Relaxed structures from a DFT study of SiClF2 adsorbed on Ni/Si-terminated NiSi(111)

They can include metastable forms and reference structures, such as a clean host or a free molecule. Learned potentials proposed many of the starting structures, and made any amorphous part.

A slab (ClF2Ni42Si49), relaxed in rev-vdW-DF2 with the first 51 atoms held:
94
Lattice="12.2077 0 0 -3.6401 9.4845 0 0 0 25" pbc="T T F"
Si 10.925 0.632 6
Si 5.643 3.794 6
Si 0.36 6.955 6
Ni 10.224 2.833 6.214
Ni 4.942 5.995 6.214
Ni -0.341 9.156 6.214
Si 5.426 0.475 6.349
Si 0.144 3.637 6.349
Si 7.069 6.798 6.349
Si 1.746 1.488 6.425
Si 8.671 4.65 6.425
Si 3.389 7.811 6.425
Ni 3.874 2.291 6.56
Ni -1.409 5.453 6.56
Ni 5.516 8.614 6.56
Si 8.455 1.331 6.774
Si 3.172 4.492 6.774
Si -2.11 7.654 6.774
Ni 6.365 2.25 7.511
Ni 1.083 5.412 7.511
Ni 8.008 8.573 7.511
Ni -0.119 1.743 7.78
Ni 6.806 4.905 7.78
Ni 1.523 8.066 7.78
Si 9.998 2.662 8.517
Si 4.716 5.824 8.517
Si -0.567 8.985 8.517
Ni 2.372 1.702 8.731
Ni 9.297 4.863 8.731
Ni 4.015 8.025 8.731
Si 6.102 0.357 8.942
Si 4.499 2.505 8.866
Si 0.82 3.518 8.942
Si -0.783 5.667 8.866
Si 7.745 6.68 8.942
Si 6.142 8.828 8.866
Ni 8.229 1.16 9.077
Ni 2.947 4.321 9.077
Ni -2.336 7.483 9.077
Si 0.603 0.2 9.291
Si 7.528 3.361 9.291
Si 2.246 6.522 9.291
Ni 10.721 1.119 10.028
Ni 5.438 4.28 10.028
Ni 0.156 7.441 10.028
Ni 4.236 0.612 10.296
Ni -1.046 3.773 10.296
Ni 5.879 6.934 10.296
Si 2.147 1.531 11.033
Si 9.072 4.692 11.033
Si 3.789 7.854 11.033
Ni 1.439 3.716 11.23
Ni 8.365 6.882 11.229
Ni 6.707 0.563 11.261
Si 8.855 1.339 11.418
Si 3.575 4.516 11.408
Si -1.704 7.669 11.426
Si 5.167 2.381 11.46
Si -0.114 5.528 11.484
Si 6.809 8.69 11.5
Ni 0.384 0.007 11.579
Ni 7.304 3.168 11.578
Ni 2.021 6.332 11.576
Si -0.322 2.223 11.798
Si 6.61 5.39 11.792
Si 1.322 8.541 11.769
Ni 9.764 3.135 12.543
Ni 4.488 6.302 12.542
Ni -0.808 9.459 12.587
Ni 3.284 2.628 12.821
Ni -1.999 5.766 12.856
Ni 4.913 8.942 12.869
Si 1.279 3.43 13.641
Si 8.201 6.619 13.637
Si 6.512 0.285 13.665
Ni 5.719 2.526 13.68
Ni 0.451 5.669 13.707
Ni 7.362 8.851 13.725
Si 7.851 3.195 13.937
Si 2.585 6.346 13.937
Ni 1.145 8.161 13.944
Si 0.925 0.068 13.95
Si 9.489 1.241 14.034
Ni -0.515 1.869 13.991
Si 4.223 4.388 14.02
Ni 6.43 5.026 13.982
Si -1.064 7.54 14.016
Si 4.145 0.95 14.248
Si -1.079 4.07 14.23
Si 5.841 7.231 14.236
Si 3.664 1.072 16.538
F -1.002 9.432 17.041
Cl 2.859 2.888 17.091
F 4.998 0.87 17.396

A slab (ClF2Ni42Si49), relaxed in rev-vdW-DF2 with the first 51 atoms held:
94
Lattice="12.2077 0 0 -3.6401 9.4845 0 0 0 25" pbc="T T F"
Si 10.925 0.632 6
Si 5.643 3.794 6
Si 0.36 6.955 6
Ni 10.224 2.833 6.214
Ni 4.942 5.995 6.214
Ni -0.341 9.156 6.214
Si 5.426 0.475 6.349
Si 0.144 3.637 6.349
Si 7.069 6.798 6.349
Si 1.746 1.488 6.425
Si 8.671 4.65 6.425
Si 3.389 7.811 6.425
Ni 3.874 2.291 6.56
Ni -1.409 5.453 6.56
Ni 5.516 8.614 6.56
Si 8.455 1.331 6.774
Si 3.172 4.492 6.774
Si -2.11 7.654 6.774
Ni 6.365 2.25 7.511
Ni 1.083 5.412 7.511
Ni 8.008 8.573 7.511
Ni -0.119 1.743 7.78
Ni 6.806 4.905 7.78
Ni 1.523 8.066 7.78
Si 9.998 2.662 8.517
Si 4.716 5.824 8.517
Si -0.567 8.985 8.517
Ni 2.372 1.702 8.731
Ni 9.297 4.863 8.731
Ni 4.015 8.025 8.731
Si 6.102 0.357 8.942
Si 4.499 2.505 8.866
Si 0.82 3.518 8.942
Si -0.783 5.667 8.866
Si 7.745 6.68 8.942
Si 6.142 8.828 8.866
Ni 8.229 1.16 9.077
Ni 2.947 4.321 9.077
Ni -2.336 7.483 9.077
Si 0.603 0.2 9.291
Si 7.528 3.361 9.291
Si 2.246 6.522 9.291
Ni 10.721 1.119 10.028
Ni 5.438 4.28 10.028
Ni 0.156 7.441 10.028
Ni 4.236 0.612 10.296
Ni -1.046 3.773 10.296
Ni 5.879 6.934 10.296
Si 2.147 1.531 11.033
Si 9.072 4.692 11.033
Si 3.789 7.854 11.033
Ni 1.44 3.719 11.236
Ni 8.368 6.88 11.229
Ni 6.707 0.563 11.259
Si 8.857 1.339 11.416
Si 5.168 2.388 11.449
Si 3.582 4.513 11.407
Si -1.705 7.675 11.404
Si -0.125 5.528 11.46
Ni 2.023 6.306 11.549
Si 6.812 8.691 11.49
Ni 0.384 0.004 11.583
Ni 7.308 3.167 11.582
Si -0.318 2.223 11.796
Si 6.608 5.389 11.792
Si 1.328 8.527 11.813
Ni 9.772 3.136 12.537
Ni 4.483 6.303 12.541
Ni -0.804 9.459 12.583
Ni 3.28 2.644 12.826
Ni -1.998 5.769 12.859
Ni 4.925 8.934 12.862
Si 6.556 0.289 13.645
Si 1.272 3.429 13.641
Si 8.189 6.604 13.633
Ni 5.736 2.517 13.677
Ni 0.449 5.659 13.666
Ni 7.355 8.841 13.72
Si 7.871 3.203 13.941
Si 2.572 6.369 13.895
Si 0.912 0.046 13.959
Si 9.499 1.242 14.037
Ni -0.506 1.862 13.99
Si 4.222 4.404 14.031
Ni 6.427 5.014 13.981
Si -1.095 7.556 13.977
Ni 1.108 8.219 14.107
Si 4.157 0.999 14.17
Si -1.087 4.066 14.234
Si 5.835 7.223 14.242
Si 0.937 8.514 16.261
Cl 3.588 1.112 16.44
F -0.027 7.695 17.247
F 2.237 8.797 17.157

A slab (ClF2Ni42Si49), relaxed in rev-vdW-DF2 with the first 51 atoms held:
94
Lattice="12.2077 0 0 -3.6401 9.4845 0 0 0 25" pbc="T T F"
Si 10.925 0.632 6
Si 5.643 3.794 6
Si 0.36 6.955 6
Ni 10.224 2.833 6.214
Ni 4.942 5.995 6.214
Ni -0.341 9.156 6.214
Si 5.426 0.475 6.349
Si 0.144 3.637 6.349
Si 7.069 6.798 6.349
Si 1.746 1.488 6.425
Si 8.671 4.65 6.425
Si 3.389 7.811 6.425
Ni 3.874 2.291 6.56
Ni -1.409 5.453 6.56
Ni 5.516 8.614 6.56
Si 8.455 1.331 6.774
Si 3.172 4.492 6.774
Si -2.11 7.654 6.774
Ni 6.365 2.25 7.511
Ni 1.083 5.412 7.511
Ni 8.008 8.573 7.511
Ni -0.119 1.743 7.78
Ni 6.806 4.905 7.78
Ni 1.523 8.066 7.78
Si 9.998 2.662 8.517
Si 4.716 5.824 8.517
Si -0.567 8.985 8.517
Ni 2.372 1.702 8.731
Ni 9.297 4.863 8.731
Ni 4.015 8.025 8.731
Si 6.102 0.357 8.942
Si 4.499 2.505 8.866
Si 0.82 3.518 8.942
Si -0.783 5.667 8.866
Si 7.745 6.68 8.942
Si 6.142 8.828 8.866
Ni 8.229 1.16 9.077
Ni 2.947 4.321 9.077
Ni -2.336 7.483 9.077
Si 0.603 0.2 9.291
Si 7.528 3.361 9.291
Si 2.246 6.522 9.291
Ni 10.721 1.119 10.028
Ni 5.438 4.28 10.028
Ni 0.156 7.441 10.028
Ni 4.236 0.612 10.296
Ni -1.046 3.773 10.296
Ni 5.879 6.934 10.296
Si 2.147 1.531 11.033
Si 9.072 4.692 11.033
Si 3.789 7.854 11.033
Ni 6.722 0.559 11.228
Ni 8.364 6.878 11.232
Ni 1.425 3.725 11.259
Si 8.862 1.346 11.425
Si 3.573 4.5 11.418
Si -1.707 7.677 11.409
Si 5.167 2.367 11.5
Si -0.115 5.542 11.459
Si 6.811 8.69 11.483
Ni 0.379 0.008 11.576
Ni 7.309 3.168 11.579
Ni 2.022 6.329 11.577
Si -0.319 2.218 11.767
Si 6.604 5.385 11.799
Si 1.328 8.551 11.792
Ni 4.482 6.296 12.542
Ni -0.794 9.463 12.542
Ni 9.757 3.135 12.586
Ni -1.998 5.79 12.823
Ni 3.272 2.619 12.869
Ni 4.926 8.928 12.855
Si 6.56 0.296 13.636
Si 8.203 6.593 13.642
Ni 5.72 2.529 13.726
Si 1.233 3.447 13.664
Ni 0.439 5.689 13.676
Ni 7.376 8.831 13.706
Si 0.943 0.023 13.937
Ni -0.497 1.835 13.94
Si 2.57 6.356 13.936
Si 9.501 1.217 14.017
Si 7.851 3.227 13.95
Si 4.207 4.403 14.036
Ni 6.412 5.03 13.992
Si -1.057 7.551 14.021
Ni 1.149 8.187 13.982
Si 4.2 0.907 14.236
Si -1.131 4.106 14.241
Si 5.846 7.232 14.229
Si -1.564 4.251 16.535
F -2.132 5.698 16.927
F 9.55 3.202 17.058
Cl 0.151 3.946 17.62
